Relaxed surfaces of MoC2Zr4N2Ru (Pmma)

Miller indices refer to the conventional cell with roughly a = 4.6 Å, b = 4.6 Å, c = 12.3 Å. A slab's termination, or an adsorbate's site, needn't be the most stable one. Unless it was free, the lattice is the bulk crystal's, which may come from another functional.

A (001) slab with H added as an adsorbate (C8HMo4N8Ru4Zr16), relaxed in r2SCAN with the first 20 atoms held:
41
Lattice="4.6041 4.6131 0 -4.6041 4.6131 0 0 0 25.0558" pbc="T T F"
N 0 1.153 6.274
N -2.302 3.46 6.268
N 2.302 3.46 6.268
N 0 5.766 6.274
Zr 0 3.46 6.396
Zr -2.302 5.766 6.393
Zr 2.302 5.766 6.393
Zr 0 8.073 6.396
C 0 3.46 8.521
C -2.302 5.766 8.497
C 2.302 5.766 8.497
C 0 8.073 8.521
Zr 0 1.153 8.624
Zr -2.302 3.46 8.641
Zr 2.302 3.46 8.641
Zr 0 5.766 8.624
Ru -2.302 5.766 10.542
Ru 2.302 5.766 10.542
Mo 0 3.46 10.646
Mo 0 8.073 10.646
Mo 0 1.153 11.904
Mo 0 5.766 11.904
Ru -2.302 3.46 12
Ru 2.302 3.46 11.979
Zr 0.014 3.46 13.947
Zr -2.302 5.778 13.931
Zr 2.302 5.755 13.931
Zr -0.014 8.073 13.947
C 0 1.153 14.032
C -2.302 3.46 14.036
C 2.302 3.46 14.035
C 0 5.766 14.032
Zr 0 1.153 16.183
Zr -2.302 3.46 16.152
Zr 0 5.766 16.183
N -0.017 3.46 16.252
Zr 2.302 3.46 16.328
N -2.302 5.748 16.251
N 2.302 5.785 16.252
N 0.017 8.073 16.252
H 2.302 3.456 18.276
